Relaxed structures from a DFT study of the aqueous cleavage of the Si-O bond of Si(CH3)-O at a corner of the cage Si4O6, whose other corners bear H (a cluster model of a low-k organosilicate) by H3PO4; 3 further explicit waters

They can include metastable forms and fragments. Learned potentials proposed many of the starting structures.

The reactants' complex (1 C, 15 H, 13 O, 1 P and 4 Si atoms, singlet), relaxed in B3LYP-D4 in a continuum of water:
34
pbc="F F F"
C -2.149 1.899 0.056
Si -1.508 0.493 -0.895
O -1.819 -1.01 -0.226
Si -1.3 -2.372 -1.025
O -1.902 -2.244 -2.559
Si -1.564 -0.865 -3.421
O 0.093 -0.76 -3.401
Si 0.866 -0.754 -1.935
O 0.34 -2.139 -1.177
O 0.154 0.488 -1.094
O -2.085 0.367 -2.45
O 0.6 1.13 2.226
P 2.179 1.063 2.235
O 2.62 2.435 1.624
O 2.611 -0.009 1.163
O 2.766 0.847 3.578
O 1.557 2.916 -0.695
O -0.735 -1.135 2.443
O 1.599 -2.37 1.53
H -1.729 1.89 1.072
H -3.247 1.844 0.121
H -1.87 2.844 -0.435
H -1.649 -3.612 -0.349
H -2.137 -0.854 -4.758
H 2.313 -0.65 -2.031
H 0.104 0.268 2.368
H 2.212 2.659 0.718
H 2.265 -0.953 1.319
H 0.897 3.625 -0.65
H 1.045 2.101 -0.88
H -1.255 -1.299 3.245
H -1.368 -1.133 1.699
H 0.757 -2.092 1.955
H 1.339 -2.621 0.626

The products' complex (1 C, 15 H, 13 O, 1 P and 4 Si atoms, singlet), relaxed in B3LYP-D4 in a continuum of water:
34
pbc="F F F"
C -2.876 -1.081 1.759
Si -1.253 -0.605 1.075
O -0.099 -0.388 2.236
Si 1.338 -1.158 2.421
O 1.12 -2.651 1.744
Si 0.701 -2.684 0.14
O 1.947 -1.945 -0.629
Si 2.984 -0.778 -0.083
O 2.446 -0.406 1.454
O 2.944 0.539 -1.02
O -0.641 -1.737 0.037
O 0.433 1.203 -1.414
P -0.601 1.882 -0.579
O -0.056 2.95 0.406
O -1.413 0.821 0.265
O -1.683 2.657 -1.384
O 2.075 2.453 1.714
O -0.868 -0.753 -2.921
O -2.824 1.15 -3.109
H -3.611 -1.202 0.948
H -2.793 -2.034 2.304
H -3.243 -0.308 2.452
H 1.764 -1.204 3.814
H 0.461 -4.028 -0.369
H 4.355 -1.283 -0.027
H 2.032 0.902 -1.203
H 0.815 2.73 0.913
H -2.168 2.095 -2.102
H 2.309 1.507 1.632
H 2.833 2.935 1.347
H -0.277 -0.124 -2.449
H -1.136 -1.373 -2.224
H -2.836 1.525 -4.003
H -2.18 0.395 -3.143

An intermediate (1 C, 15 H, 13 O, 1 P and 4 Si atoms, singlet), relaxed in B3LYP-D4 in a continuum of water:
34
pbc="F F F"
C 1.282 -2.344 1.662
Si 0.931 -1.184 0.255
O 2.289 -1.764 -0.742
Si 2.702 -1.242 -2.216
O 1.331 -1.404 -3.158
Si -0.05 -0.792 -2.493
O 0.293 0.817 -2.198
Si 1.658 1.191 -1.304
O 2.893 0.413 -2.074
O 1.43 0.447 0.143
O -0.21 -1.471 -1.003
O -2.204 -1.694 2.822
P -2.004 -0.796 1.52
O -2.867 0.408 1.718
O -2.508 -1.702 0.317
O -0.532 -0.504 1.293
O -1.833 2.573 -1.55
O 0.566 2.43 1.886
O -1.849 2.633 1.025
H 1.394 -1.774 2.597
H 0.416 -3.012 1.804
H 2.178 -2.954 1.495
H 3.865 -1.877 -2.829
H -1.229 -0.961 -3.332
H 1.858 2.63 -1.186
H -1.689 -2.52 2.827
H -0.885 2.589 1.376
H -1.797 -1.771 -0.372
H -1.815 2.639 0.001
H -1.118 1.983 -1.869
H 0.575 2.206 2.829
H 0.893 1.626 1.421
H -2.296 1.748 1.306
H -1.669 3.432 -1.97

A reactant or product on its own (1 C, 9 H, 10 O, 1 P and 4 Si atoms, singlet), relaxed in B3LYP-D4 in a continuum of water:
25
pbc="F F F"
C 2.952 -0.99 -1.174
Si 1.336 -0.496 -0.492
O 0.142 -1.163 -1.436
P -1.391 -1.089 -1.707
O -2.255 -1.342 -0.537
O -1.509 -2.137 -2.877
O -1.709 0.347 -2.278
O 1.081 1.132 -0.483
Si 0.742 2.128 0.782
O -0.875 2.123 1.057
Si -1.817 1.184 2.047
O -3.036 0.497 1.234
O -0.786 0.037 2.655
Si 0.829 -0.153 2.436
O 1.401 1.367 2.1
O 1.091 -1.008 1.053
H 3.765 -0.564 -0.565
H 3.048 -2.087 -1.171
H 3.059 -0.63 -2.209
H -2.414 -2.301 -3.2
H -1.197 0.631 -3.057
H 1.265 3.471 0.565
H -2.383 1.998 3.123
H -2.812 -0.184 0.545
H 1.472 -0.772 3.588
